Relaxed structures: Sr3Ir on amorphous HfO2

The learned potential PET-MAD made the oxide and the electrode by melting and quenching. DFT then relaxed the atoms toward forces of 0.1 eV/Å.

A periodic stack of oxide and electrode (Hf42Ir7O84Sr20), relaxed in r2SCAN:
153
Lattice="10.5 0 0 0 10.5 0 0 0 25.4821" pbc="T T T"
Hf 5.636 0.128 0.165
O 8.955 2.957 0.174
Hf 4.297 5.672 0.294
O 7.175 9.251 0.734
O 1.669 2.226 0.921
Hf 7.342 7.127 0.96
O 0.399 7.395 1.209
O 6.197 5.34 1.288
O 0.725 4.564 1.517
O 9.359 0.574 1.56
O 4.793 9.527 1.627
O 3.793 6.972 1.818
O 6.224 1.146 1.934
O 3.767 4.466 1.945
O 2.023 9.948 1.87
Hf 0.013 9.252 2.088
O 8.668 6.288 2.404
Hf 2.173 3.382 2.537
Hf 0.129 5.989 2.822
O 6.373 7.53 2.756
O 8.66 8.721 2.808
Hf 6.777 9.681 2.811
Hf 3.492 8.816 2.931
Hf 9.332 1.717 3.248
Hf 5.008 5.801 3.249
O 0.785 2.145 3.423
O 8.9 3.575 3.499
O 0.991 7.781 3.526
Hf 5.271 1.895 3.615
O 3.297 2.058 3.679
O 5.779 3.797 3.696
O 7.731 0.694 4.04
O 1.479 4.74 4.023
O 5.04 10.241 4
O 10.409 10.308 3.951
Hf 8.061 7.188 4.245
O 4.1 7.403 4.313
O 2.486 9.744 4.638
O 9.611 5.894 4.718
O 6.53 5.974 4.838
Hf 1.525 1.008 4.907
O 7.13 8.972 4.92
O 4.037 4.994 5.069
Hf 9.417 3.974 5.412
Hf 0.978 8.494 5.428
O 9.705 1.826 5.459
O 5.631 1.939 5.641
O 9.436 8.287 5.638
Hf 8.888 10.246 5.576
Hf 5.976 4.154 5.765
Hf 2.233 4.144 5.915
Hf 5.74 10.245 5.945
Hf 4.092 6.788 6.277
O 2.226 2.212 6.356
O 0.573 10.265 6.448
O 7.816 4.013 6.567
O 2.231 7.569 6.61
O 0.404 4.23 6.746
O 4.95 8.592 6.769
O 7.489 0.035 7.002
Sr 0.327 1.965 8.215
Sr 2.962 9.442 8.198
Sr 6.518 1.89 8.581
Sr 6.805 8.534 8.591
Sr 8.586 5.23 8.806
Sr 4.403 4.913 9.593
Ir 8.412 2.883 10.816
Ir 0.004 1.63 11.144
Ir 7.742 7.406 11.128
Sr 0.031 8.964 11.177
Ir 5.8 2.767 11.355
Ir 7.11 5.063 11.444
Sr 3.027 1.489 11.54
Sr 4.907 7.95 11.935
Sr 0.028 4.619 12.027
Sr 7.518 0.344 12.165
Ir 7.66 3.362 13.368
Sr 4.779 4.413 13.62
Sr 8.002 6.608 14.015
Sr 10.283 1.777 14.315
Ir 8.5 4.077 15.583
Sr 6.312 1.784 15.844
Sr 0.862 5.373 16.392
Sr 8.631 8.461 17.342
Sr 6.489 5.12 17.84
Sr 9.394 2.779 18.128
Sr 4.257 8.72 18.336
O 6.139 2.167 18.352
O 8.967 0.163 18.746
O 0.616 4.664 18.801
O 6.714 8.836 18.846
Hf 6.972 0.279 19.091
O 8.18 6.646 19.209
Hf 1.958 3.314 19.511
O 3.862 4.132 19.49
O 5.337 6.721 19.485
Hf 0.2 10.422 19.741
Hf 10.002 6.068 19.9
O 5.085 0.132 20.027
O 3.175 1.752 20.026
Hf 5.106 2.448 20.015
O 2.136 9.721 20.017
O 0.369 1.905 20.112
O 10.207 8.375 20.404
O 9.095 4.261 20.451
Hf 6.933 7.61 20.491
O 7.091 1.66 20.733
O 6.154 4.13 20.707
Hf 4.601 5.522 20.958
Hf 1.73 7.958 21.069
Hf 3.484 0.236 21.346
O 2.802 6.282 21.351
O 7.523 9.462 21.359
O 1.565 3.584 21.458
Hf 7.84 3.404 21.585
O 10.364 0.069 21.722
O 0.332 6.104 21.799
O 8.394 6.95 21.889
O 3.525 8.803 21.907
O 5.545 7.006 22.089
O 5.037 1.601 22.244
Hf 0.398 2.017 22.271
O 3.933 4.26 22.442
Hf 9.408 8.785 22.416
Hf 6.99 0.497 22.595
O 2.39 1.291 22.748
O 8.679 1.864 22.657
Hf 1.905 5.061 22.807
O 0.969 8.459 22.833
O 10.312 3.855 23.236
O 7.571 4.391 23.304
Hf 9.264 5.78 23.389
Hf 4.475 8.05 23.581
Hf 3.963 2.671 23.692
O 5.597 9.761 23.714
O 8.457 10.036 23.7
O 9.537 7.648 24.123
O 3.101 6.496 24.232
O 2.317 3.672 24.33
O 0.354 1.509 24.388
O 0.651 5.715 24.463
O 6.96 1.467 24.684
O 2.826 9.07 24.733
Hf 1.077 7.766 24.794
O 5.167 3.871 24.871
Hf 9.031 0.888 25.079
O 5.605 7.125 25.069
O 3.931 1.16 25.16
Hf 0.477 3.561 25.264
Hf 7.191 3.985 25.274
O 8.275 5.683 25.258
Hf 2.007 0.346 25.477
O 0.255 9.675 25.467

A periodic stack of oxide and electrode (Hf42Ir7O84Sr20), relaxed in r2SCAN:
153
Lattice="10.5 0 0 0 10.5 0 0 0 24.6825" pbc="T T T"
O 6.718 8.506 0.026
O 9.422 7.503 0.075
O 4.522 0.993 0.235
Hf 7.325 10.498 0.234
Hf 2.652 7.222 0.581
O 7.091 1.917 0.741
O 1.008 5.561 0.842
O 9.156 9.846 0.945
O 3.754 8.97 1.11
O 3.872 2.991 1.508
O 9.645 3.051 1.66
O 6.872 6.53 1.707
Hf 5.453 8.052 1.681
Hf 0.039 1.089 1.826
O 6.052 3.95 1.798
O 2.228 0.571 1.868
O 4 6.35 1.9
O 1.452 8.091 1.948
O 6.254 10 2.015
Hf 9.916 8.101 2.077
Hf 4.147 1.083 2.272
Hf 0.153 4.614 2.457
O 9.355 6.118 2.471
Hf 7.523 2.784 2.636
Hf 4.267 4.572 2.736
O 0.102 9.982 3.021
O 8.68 1.102 3.191
O 2.173 4.679 3.196
O 8.384 8.321 3.393
O 6.068 1.555 3.602
O 0.695 2.154 3.551
Hf 1.956 9.267 3.611
Hf 7.539 6.249 3.692
O 5.896 7.943 3.739
O 8.122 4.29 3.776
Hf 7.391 10.084 3.806
O 3.808 10.211 3.887
O 3.62 2.358 4.026
O 0.451 7.51 4.033
O 5.526 5.16 4.238
O 3.053 7.732 4.564
Hf 1.969 3.195 4.828
O 0.307 4.646 4.841
Hf 10.223 0.995 5.037
Hf 1.709 6.253 5.048
O 0.961 9.761 5.336
Hf 4.701 1.032 5.367
Hf 4.764 8.437 5.393
O 8.833 10.02 5.371
O 6.194 10.101 5.369
O 8.578 6.591 5.464
Hf 9.861 8.27 5.633
O 3.019 4.759 5.77
O 9.056 2.389 5.883
O 1.299 1.894 6.121
Hf 5.146 4.715 6.207
Hf 9.108 4.379 6.28
O 5.041 2.652 6.441
O 5.215 6.905 6.524
O 7.078 4.52 6.564
O 0.881 7.058 6.587
O 4.093 9.996 6.598
Sr 7.296 1.98 7.666
Sr 7.368 6.709 7.995
Sr 1.334 2.176 8.571
Sr 1.273 6.226 8.783
Ir 9.424 4.245 8.942
Sr 4.661 9.334 8.965
Sr 9.801 9.502 9.332
Ir 9.08 1.902 10.17
Ir 7.159 0.234 10.326
Ir 9.139 6.356 10.414
Ir 7.534 8.285 10.668
Sr 7.083 4.098 11.016
Ir 0.717 1.048 11.405
Sr 4.192 1.426 11.687
Sr 0.407 3.954 11.923
Sr 1.38 8.729 12.21
Sr 5.272 7.679 12.576
Sr 8.33 0.054 12.976
Sr 8.842 6.731 13.577
Sr 1.326 1.272 14.527
Ir 6.907 8.384 14.84
Sr 8.087 3.239 15.589
Sr 5.411 0.065 15.765
Sr 1.182 4.955 16.848
Sr 5.793 6.451 16.92
Sr 8.657 8.868 16.999
Sr 2.075 8.93 17.755
O 1.55 2.717 17.912
O 8.826 2.77 18.019
O 6.683 10.132 18.047
Hf 3.4 1.978 18.116
O 5.386 2.477 18.245
O 3.695 0.108 18.45
O 1.83 6.485 18.637
O 0.363 0.232 18.659
Hf 7.211 1.6 18.673
O 4.49 5.094 18.661
O 4.357 8.014 18.668
Hf 8.357 4.808 18.895
O 7.312 6.614 18.933
O 10.336 4.677 19.001
Hf 0.02 2.194 19.058
Hf 5.295 9.693 19.349
O 9.565 7.946 19.558
Hf 3.507 6.525 19.748
O 7.219 3.421 19.954
Hf 5.118 3.798 19.97
O 8.777 0.852 20.072
O 3.484 2.566 20.134
Hf 0.507 6.362 20.239
O 1.571 8.688 20.235
O 6.072 0.883 20.337
Hf 10.259 9.704 20.317
Hf 7.846 7.436 20.73
O 6.203 8.702 20.847
O 0.788 2.229 20.91
O 8.713 5.586 20.925
O 3.568 4.854 21.098
O 5.969 5.089 21.356
O 0.998 4.868 21.556
O 4.142 7.354 21.601
Hf 7.467 1.105 21.834
Hf 2.401 3.293 21.829
O 8.777 9.043 21.776
O 8.887 2.676 22.108
Hf 2.2 8.126 22.097
O 0.562 10.212 22.126
Hf 7.645 4.269 22.253
O 0.224 7.301 22.277
O 7.012 7.048 22.648
O 6.394 2.595 22.698
Hf 0.085 1.723 22.842
Hf 4.581 5.593 22.814
Hf 5.497 8.605 22.828
O 2.392 1.526 22.91
O 3.671 9.509 22.864
O 6.387 10.409 23.094
O 8.831 0.51 23.417
O 3.898 3.798 23.422
O 2.435 6.321 23.416
O 0.833 3.447 23.521
Hf 0.456 5.429 23.469
Hf 9.965 9.153 23.524
O 8.907 5.134 23.661
O 6.323 4.844 23.948
O 1.527 8.752 24.094
O 4.719 7.131 24.228
Hf 2.697 0.142 24.288
Hf 7.608 6.503 24.507
O 0.616 0.715 24.601
Hf 5.394 3 24.645

A periodic stack of oxide and electrode (Hf42Ir7O84Sr20), relaxed in r2SCAN:
153
Lattice="10.5 0 0 0 10.5 0 0 0 24.5698" pbc="T T T"
O 8.53 0.391 0.001
Hf 0.855 4.382 0.101
Hf 5.715 9.92 0.446
O 2.459 3.183 0.718
O 9.609 8.498 0.728
O 7.103 8.292 0.832
O 9.961 5.922 0.896
O 2.018 5.95 1.004
O 3.943 0.381 1.053
O 7.307 5.671 1.102
Hf 10.144 1.628 1.214
O 7.842 2.679 1.423
O 4.495 6.179 1.383
Hf 0.836 7.666 1.469
O 4.884 2.902 1.689
O 1.934 9.4 1.654
O 10.317 3.564 1.778
O 6.792 0.223 2.126
Hf 8.468 9.445 2.129
O 4.954 8.796 2.171
Hf 8.421 4.435 2.336
Hf 6.045 7.1 2.27
O 1.331 1.485 2.434
Hf 3.006 2.736 2.678
O 9.525 0.514 2.825
Hf 6.183 1.909 3.027
Hf 3.505 9.925 2.99
Hf 3.126 5.698 3.056
O 1.942 7.383 3.222
O 10.012 8.152 3.227
O 7.206 5.84 3.45
O 7.483 8.389 3.532
O 4.333 1.173 3.628
O 7.227 3.489 3.822
O 9.635 5.168 3.899
O 4.838 6.681 4.031
O 4.368 3.982 4.125
Hf 0.54 0.994 4.259
O 2.013 10.071 4.348
Hf 8.691 6.906 4.413
O 1.875 2.623 4.731
O 2.005 5.275 4.723
Hf 1.014 8.325 4.839
O 6.719 1.28 5.038
O 9.777 2.401 4.961
Hf 6.01 5.107 5.004
Hf 0.333 4.172 5.292
O 10.34 9.972 5.489
Hf 4.265 7.905 5.72
O 7.244 6.736 5.84
Hf 3.237 3.862 5.929
O 10.064 7.246 5.855
Sr 7.945 9.488 6.029
Hf 8.084 2.658 6.171
O 2.395 8.006 6.307
O 4.369 5.51 6.364
O 6.676 4.014 6.5
O 5.209 9.434 6.493
Hf 5.506 0.964 6.627
O 9.396 4.228 6.725
O 4.229 2.47 6.985
O 1.575 4.193 7.029
Sr 8.729 6.405 7.897
Sr 0.679 10.048 7.913
Ir 7.598 0.973 8.143
Sr 2.152 6.395 8.282
Sr 5.72 3.794 8.67
Sr 10.45 3.303 8.812
Sr 5.368 8.819 9.059
Ir 8.418 9.326 9.353
Ir 10.477 8.086 10.042
Ir 2.39 8.976 10.294
Sr 3.048 1.487 10.585
Ir 0.035 5.657 10.567
Sr 7.683 1.289 11.11
Sr 8.096 6.859 11.804
Sr 2.459 6.539 12
Sr 0.343 10.017 12.2
Sr 4.573 9.648 12.823
Sr 0.468 3.453 13.065
Sr 5.022 3.37 13.294
Ir 2.829 1.407 13.733
Sr 1.463 9.8 15.63
Ir 4.186 0.246 15.722
Sr 4.969 7.48 15.889
Sr 7.07 0.449 16.287
Sr 2.991 3.012 16.366
Sr 9.045 6.726 16.433
O 0.779 6.847 17.738
O 0.7 10.227 17.927
O 4.234 4.489 18.021
O 3.894 7.909 18.049
O 1.173 3.187 18.076
O 6.433 6.431 18.191
Hf 4.262 9.968 18.172
O 9.237 5.048 18.279
O 6.257 9.622 18.265
O 8.859 8.239 18.405
O 6.748 2.954 18.71
Hf 0.759 5.029 18.738
Hf 0.336 8.4 18.868
Hf 0.745 1.422 18.985
O 3.444 1.352 18.998
Hf 7.441 4.872 19.095
Hf 4.376 6.285 19.097
O 9.348 1.557 19.344
Hf 4.708 3.042 19.385
Hf 7.168 8.321 19.473
O 2.509 5.648 19.774
O 1.71 9.043 20.142
Hf 7.611 1.866 20.348
O 5.48 4.818 20.336
O 5.427 7.503 20.451
O 4.495 9.912 20.528
O 0.316 4.503 20.607
O 7.783 6.335 20.576
O 10.489 7.263 20.603
O 7.79 9.8 20.7
O 5.609 1.78 20.786
O 1.343 1.354 20.89
O 3.341 3.212 20.911
O 7.982 3.821 20.877
Hf 3.435 0.99 21.205
Hf 9.531 5.767 21.601
Hf 2.249 4.75 21.696
Hf 1.229 8.342 21.954
Hf 4.676 8.56 22.026
Hf 6.406 5.265 22.144
O 2.998 7.063 22.092
O 8.49 1.464 22.208
O 2.771 9.735 22.341
O 10.417 9.983 22.292
Hf 0.162 1.607 22.595
Hf 8.381 9.726 22.637
O 8.877 7.777 22.724
O 1.283 3.31 22.828
O 0.656 5.769 22.923
O 6.32 9.46 23.008
O 8.224 5.335 23.12
O 5.443 6.672 23.085
O 3.473 1.432 23.195
O 6.081 3.67 23.343
O 3.487 4.738 23.402
Hf 7.597 2.336 23.997
O 9.696 2.846 24.043
O 1.657 8.116 24.1
Hf 3.494 6.664 24.188
O 4.19 8.676 24.18
O 0.881 0.859 24.329
O 5.924 1.346 24.283
Hf 4.309 2.873 24.287
Hf 2.542 10.127 24.399
Hf 8.472 6.878 24.533

A periodic stack of oxide and electrode (Hf42Ir7O84Sr20), relaxed in r2SCAN:
153
Lattice="10.5 0 0 0 10.5 0 0 0 24.942" pbc="T T T"
O 8.666 8.498 0.12
O 4.568 0.285 0.178
Hf 5.572 4.386 0.219
Hf 3.161 1.845 0.428
Hf 3.243 6.997 0.449
Hf 7.166 7.169 0.647
O 1.294 1.065 0.905
O 8.856 2.954 1.124
O 9.075 6.249 1.124
O 5.216 7.7 1.186
O 6.977 10.458 1.224
O 1.531 6.303 1.343
O 3.001 8.87 1.427
O 0.396 9.271 1.528
O 4.025 5.481 1.604
O 5.521 2.921 1.771
O 6.742 5.361 1.803
Hf 4.946 9.602 1.811
Hf 7.332 1.876 2.045
O 2.778 3.111 1.975
Hf 8.945 9.453 1.98
O 3.563 0.743 2.433
Hf 8.902 4.7 2.354
O 7.489 8.136 2.528
Hf 1.852 10.166 2.675
Hf 2.282 4.94 2.786
O 0.231 3.959 2.909
O 8.793 0.674 2.995
O 7.918 3.312 3.443
Hf 5.214 5.413 3.363
Hf 4.177 2.587 3.548
O 6.186 1.438 3.75
O 5.016 9.222 3.816
O 9.687 8.774 3.877
O 8.587 5.902 4.031
O 0.869 0.871 4.14
O 3.411 6.16 4.113
O 2.304 8.934 4.193
Hf 0.532 2.837 4.518
O 0.777 6.028 4.468
Hf 7.616 7.722 4.523
O 2.413 3.611 4.59
O 5.527 3.921 4.704
Hf 9.327 0.052 4.946
O 5.875 6.828 4.916
Hf 5.532 0.136 5.249
O 3.911 1.301 5.154
O 7.522 9.666 5.241
Hf 7.203 2.897 5.287
Hf 3.862 7.909 5.3
Hf 0.873 8 5.318
O 9.238 2.004 5.477
Hf 9.574 5.559 5.817
Hf 2.211 5.51 5.962
O 0.378 3.995 6.206
O 8.422 7.176 6.328
O 0.037 9.683 6.287
O 6.535 1.47 6.492
O 8.02 4.309 6.46
Sr 2.281 0.287 6.612
O 4.637 9.398 6.579
O 3.827 6.379 6.832
O 0.576 6.643 6.876
Sr 6.24 5.867 7.307
Sr 9.464 2.721 8.063
Sr 9.51 8.496 8.18
Sr 6.06 0.476 8.647
Sr 3.154 7.715 8.971
Ir 8.779 0.452 9.823
Sr 3.082 3.44 9.902
Sr 10.386 5.734 11.085
Ir 3.004 6.021 11.286
Sr 7.705 8.86 11.426
Sr 0.751 10.275 11.578
Sr 7.861 2.264 11.772
Sr 5.959 5.549 11.775
Ir 1.588 7.526 12.665
Ir 9.846 7.892 13.467
Sr 4.343 8.4 13.497
Sr 2.694 4.559 13.752
Ir 7.545 7.816 14.213
Ir 5.924 6.088 14.743
Sr 9.008 5.243 14.823
Sr 8.637 0.028 15.16
Sr 1.339 7.924 15.865
Ir 3.773 5.954 16.026
Sr 5.868 3.886 16.817
Sr 2.605 1.807 17.015
Sr 6.09 7.722 17.224
O 8.738 0.955 17.474
O 0.075 8.566 18.059
O 7.768 3.898 18.501
Hf 3.453 5.792 18.457
Hf 10.225 10.439 18.5
O 5.705 2.152 18.772
O 2.924 3.568 18.877
O 5.551 5.538 18.87
O 3.604 7.805 18.904
Hf 7.745 1.984 18.951
O 1.335 5.612 18.981
O 6.066 9.322 19.13
O 3.316 0.594 19.153
Hf 10.345 6.946 19.342
O 8.228 7.295 19.298
O 8.559 10.329 19.738
Hf 7.324 5.414 19.846
O 9.844 2.404 19.854
Hf 0.906 3.801 19.93
Hf 4.179 9.382 19.854
Hf 4.12 2.34 19.996
O 9.546 5.178 20.217
O 0.536 0.152 20.352
Hf 7.317 8.768 20.562
O 0.591 7.615 20.933
O 7.426 1.739 20.972
O 2.18 2.526 21.084
O 6.729 6.867 21.265
Hf 9.351 0.951 21.392
O 2.779 9.195 21.418
Hf 2.034 0.598 21.641
O 4.206 0.852 21.564
O 4.699 3.538 21.579
O 7.449 4.34 21.596
O 5.401 8.917 21.567
O 3.587 6.201 21.654
O 0.975 4.548 21.774
Hf 2.093 7.423 22.219
O 8.37 9.751 22.19
Hf 9.397 4.702 22.302
Hf 6.364 2.711 22.443
Hf 5.351 6.934 22.741
O 0.335 0.666 22.845
O 9.251 2.589 22.794
Hf 2.918 4.255 22.914
O 9.422 6.51 22.995
Hf 4.573 10.06 23.187
O 6.298 0.788 23.252
O 2.603 0.223 23.647
O 3.751 8.089 23.604
O 1.912 5.949 23.75
O 0.996 8.219 23.886
O 6.276 8.593 23.936
O 4.274 5.519 23.987
Hf 7.667 10.046 24.047
O 1.767 2.95 24.094
O 4.258 3.05 24.131
O 6.617 5.984 24.104
O 6.911 3.334 24.206
O 10.149 4.491 24.317
Hf 0.765 10.067 24.545
Hf 10.254 2.515 24.559
Hf 0.018 6.481 24.655
O 9.36 0.47 24.901

A periodic stack of oxide and electrode (Hf42Ir7O84Sr20), relaxed in r2SCAN:
153
Lattice="10.5 0 0 0 10.5 0 0 0 24.7823" pbc="T T T"
Hf 1.749 1.274 0.122
Hf 8.311 1.124 0.414
O 6.324 1.905 0.388
Hf 0.31 8.603 0.351
O 10.241 1.986 0.501
O 8.088 5.091 0.572
O 1.763 9.909 0.85
O 9.314 7.466 1.22
O 9.464 10.042 1.156
O 6.88 10.12 1.377
O 10.494 4.432 1.533
O 6.919 7.349 1.506
O 4.315 8.932 1.495
O 1.361 7.395 1.581
O 5.918 4.164 1.731
O 2.806 5.164 1.777
O 4.604 0.943 2.008
O 1.669 1.893 2.131
O 8.234 2.338 2.109
Hf 8.274 8.826 2.296
Hf 7.185 5.594 2.382
Hf 6.098 2.261 2.58
Hf 10.279 2.696 2.554
Hf 1.185 5.625 2.759
Hf 2.635 8.491 2.756
Hf 5.381 9.683 3.098
Hf 3.008 1.156 3.453
O 1.576 9.977 3.501
O 8.738 5.288 3.574
O 6.66 0.779 3.941
O 4.364 2.618 3.939
O 0.85 3.914 3.937
O 4.275 8.131 3.989
O 6.953 8.577 3.958
O 9.426 9.05 4.03
O 6.204 5.998 4.088
O 1.718 7.005 4.123
O 9.672 1.63 4.255
O 6.808 3.343 4.369
Hf 0.257 10.463 4.895
O 1.879 1.412 5.138
Hf 7.766 5.079 5.301
Hf 7.869 1.781 5.385
Hf 5.077 7.029 5.459
Hf 8.06 8.596 5.605
Hf 5.052 3.291 5.709
Hf 1.357 3.289 5.849
O 8.618 6.736 6.118
O 8.625 10.475 6.209
O 8.582 3.546 6.256
O 5.724 5.113 6.337
O 0.875 9.187 6.277
O 3.226 3.474 6.503
O 3.362 7.037 6.481
Hf 1.325 7.141 6.472
O 6.21 8.267 6.527
O 6.163 1.939 6.615
O 0.918 5.139 6.558
Sr 3.127 9.607 7.714
Sr 9.552 5.2 8.249
Sr 10.066 0.012 8.268
Sr 3.22 5.218 8.328
Sr 6.116 1.59 9.075
Ir 1.129 7.503 9.085
Sr 6.428 8.102 9.134
Ir 9.452 8.015 10.049
Ir 3.178 7.712 10.406
Ir 4.39 9.805 10.59
Ir 8.32 10.084 10.755
Sr 8.749 2.609 11.558
Sr 5.146 5.198 11.6
Sr 3.306 1.976 11.706
Sr 0.911 9.621 11.66
Ir 6.253 0.274 11.814
Sr 0.999 5.872 11.845
Sr 8.034 7.833 12.706
Ir 5.957 2.37 13.073
Sr 4.174 8.771 13.436
Sr 8.002 0.745 14.406
Sr 6.97 4.541 14.66
Sr 4.311 1.998 15.803
Sr 9.722 6.143 16.434
Sr 6.672 8.487 16.586
Sr 0.431 2.623 16.876
Sr 3.043 6.18 17.283
O 2.622 1.778 17.861
O 9.384 4.184 18.054
O 5.38 2.767 18.246
O 8.911 7.764 18.155
Hf 7.321 3.818 18.338
O 0.767 6.145 18.429
Hf 2.238 10.37 18.439
O 7.886 1.837 18.472
O 5.665 7.465 18.547
O 7.135 9.779 18.64
O 0.22 9.977 18.591
O 2.462 8.353 18.67
O 4.366 10.308 18.68
Hf 6.043 0.996 19.218
Hf 0.228 7.901 19.234
Hf 8.907 0.206 19.3
Hf 3.464 2.92 19.326
O 3.471 4.912 19.3
O 7.213 5.533 19.481
Hf 7.52 7.643 19.62
Hf 4.41 8.5 19.563
O 1.228 3.138 19.661
Hf 10.376 4.724 19.744
O 9.536 6.573 20.432
O 2.254 0.29 20.49
O 4.744 1.778 20.587
O 8.719 9.121 20.588
O 9.933 1.279 20.694
O 7.395 0.838 20.824
O 8.716 3.878 20.762
O 5.777 8.966 20.961
O 0.858 8.326 21.079
O 1.212 5.506 21.237
O 3.466 7.651 21.161
Hf 3.224 5.376 21.266
O 5.239 5.696 21.307
Hf 1.202 1.922 21.409
Hf 7.24 5.204 21.537
O 3.052 3.264 21.581
O 7.276 7.257 21.724
Hf 8.51 2.223 22.005
Hf 2.277 9.3 22.205
Hf 7.424 9.605 22.213
O 6.542 3.298 22.326
Hf 0.064 6.827 22.389
O 10.418 2.958 22.546
Hf 4.757 2.165 22.622
Hf 5.116 7.388 22.634
O 1.365 0.515 22.968
O 5.877 0.483 22.954
O 8.954 5.539 22.989
O 8.548 0.47 23.227
O 3.537 6.156 23.238
O 3.982 9.046 23.332
O 1.343 8.127 23.478
O 9.288 8.176 23.481
O 6.306 5.848 23.651
O 6.504 8.567 23.817
O 0.881 5.634 23.947
O 8.324 2.959 23.98
O 4.507 3.738 24.024
O 3.69 1.163 24.153
Hf 10.132 4.054 24.31
O 1.745 3.265 24.35
Hf 7.907 6.97 24.39
Hf 6.525 3.912 24.535
Hf 2.835 4.868 24.61
Hf 5.058 10.237 24.777

A periodic stack of oxide and electrode (Hf42Ir7O84Sr20), relaxed in r2SCAN:
153
Lattice="10.5 0 0 0 10.5 0 0 0 25.7637" pbc="T T T"
O 7.359 0.744 0.043
O 2.683 5.285 0.068
Hf 3.452 1.528 0.325
O 0.241 5.404 0.261
O 8.904 3.263 0.468
Hf 6.873 2.635 0.679
Hf 5.874 9.953 0.686
O 4.713 6.35 0.763
Hf 6.699 6.296 1.056
O 1.741 7.914 1.12
O 7.13 8.328 1.058
O 9.714 8.396 1.089
O 4.184 8.821 1.105
Hf 0.377 3.497 1.212
O 5.16 1.313 1.529
O 2.398 2.968 1.541
Hf 3.911 4.532 1.513
O 8.631 5.835 1.473
O 2.339 0.301 1.583
Hf 0.216 10.147 1.639
O 5.945 4.377 2.046
Hf 0.067 6.728 2.015
O 0.128 1.709 2.236
O 7.388 2.261 2.643
O 9.006 10.254 2.727
Hf 3.01 8.85 2.769
O 6.318 10.013 2.77
O 0.346 4.814 2.888
O 3.178 5.367 3.076
O 6.718 6.643 3.112
Hf 7.703 8.542 3.084
O 1.584 7.503 3.527
O 1.213 9.941 3.549
Hf 2.119 1.454 3.567
O 3.902 2.504 3.633
O 9.499 7.641 3.616
Hf 5.716 1.283 3.675
Hf 7.113 4.573 3.742
Hf 9.122 1.494 3.826
O 3.836 10.449 3.803
O 8.796 3.625 4.311
O 4.029 7.837 4.309
O 0.397 2.3 4.661
O 5.937 3.356 4.742
Hf 2.733 6.166 4.766
O 7.463 1.036 4.907
Hf 0.168 4.37 4.965
O 6.98 8.589 5.008
Hf 0.348 8.522 5.062
O 9.703 10.441 5.321
O 2.162 4.174 5.404
O 2.581 1.369 5.535
O 7.304 5.628 5.506
O 0.743 6.391 5.517
Hf 4.028 3.135 5.586
O 4.431 5.453 5.734
Hf 5.641 7.121 5.736
Hf 3.718 10.001 5.848
O 1.77 9.308 6.224
Hf 7.895 9.993 6.254
O 9.377 8.279 6.644
Sr 7.585 3.118 6.712
O 9.638 4.626 6.721
O 4.436 8.292 6.806
Hf 8.6 6.471 6.894
Sr 0.713 0.965 6.974
Ir 5.417 1.008 6.955
O 6.823 7.198 7.47
Ir 7.54 0.636 8.541
Sr 0.271 4.298 8.887
Sr 5.47 8.799 8.866
Sr 4.499 2.224 9.373
Sr 9.297 8.992 9.533
Ir 8.938 2.233 9.889
Sr 7.375 5.062 10.463
Sr 0.861 1.334 11.658
Ir 9.266 3.445 12.06
Sr 7.222 1.205 12.268
Sr 0.631 5.746 12.342
Ir 6.562 4.19 13.124
Sr 3.873 3.474 13.193
Sr 5.952 7.097 13.451
Ir 8.655 5.193 13.906
Sr 9.796 8.627 14.408
Sr 9.98 2.835 15.223
Sr 3.115 0.242 16.126
Ir 9.172 6.231 16.129
Sr 6.427 4.448 16.184
Sr 1.731 5.939 16.438
Sr 7.106 8.764 17.039
O 6.986 4.757 18.518
Hf 8.62 5.944 18.6
O 1.882 6.99 18.57
Sr 0.116 8.841 18.567
O 3.327 0.376 18.847
O 8.127 7.847 19.105
Hf 1.989 1.939 19.213
Sr 3.921 8.138 19.156
O 5.883 9.617 19.374
O 5.651 2.301 19.521
O 2.337 3.932 19.527
O 0.269 1.429 19.874
O 10.082 5.131 19.901
Hf 1.463 5.858 20.117
Hf 6.681 3.845 20.245
Hf 4.882 0.694 20.252
Hf 7.387 8.927 20.624
O 9.432 9.706 20.583
O 8.339 2.915 20.728
O 3.158 1.881 20.985
O 7.793 5.533 21.015
O 3.416 6.021 20.973
O 0.782 7.488 21.079
Hf 9.233 1.155 21.216
O 7.225 0.395 21.36
Hf 3.285 3.841 21.444
O 5.938 7.696 21.523
O 3.502 9.058 21.497
O 5.324 3.988 21.761
Hf 9.53 4.376 21.822
O 1.346 4.532 21.925
O 8.42 8.062 22.237
Hf 10.391 8.762 22.24
O 4.988 0.616 22.347
Hf 4.015 7.326 22.43
O 10.105 2.497 22.522
O 1.132 10.38 22.632
Hf 7.222 6.551 22.764
O 8.972 0.275 23.233
Hf 3.335 10.337 23.174
O 7.865 4.622 23.253
Hf 6.732 0.552 23.522
O 3.369 3.864 23.468
O 10.162 5.339 23.521
O 5.359 6.132 23.559
O 2.481 6.622 23.691
Hf 5.449 4.063 23.925
Hf 0.307 1.241 24.02
O 6.604 2.446 24.058
Hf 1.584 4.862 24.113
O 10.283 8.265 24.121
O 3.766 8.634 24.089
O 6.79 9.255 24.403
O 2.309 1.043 24.486
O 7.955 6.88 24.79
O 4.735 0.414 24.885
O 0.798 3.046 24.986
Hf 8.868 5.051 25.116
Hf 8.743 8.892 25.11
O 6.798 4.632 25.513
O 10.155 0.156 25.568
Hf 3.182 7.326 25.615
O 4.665 3.226 25.707
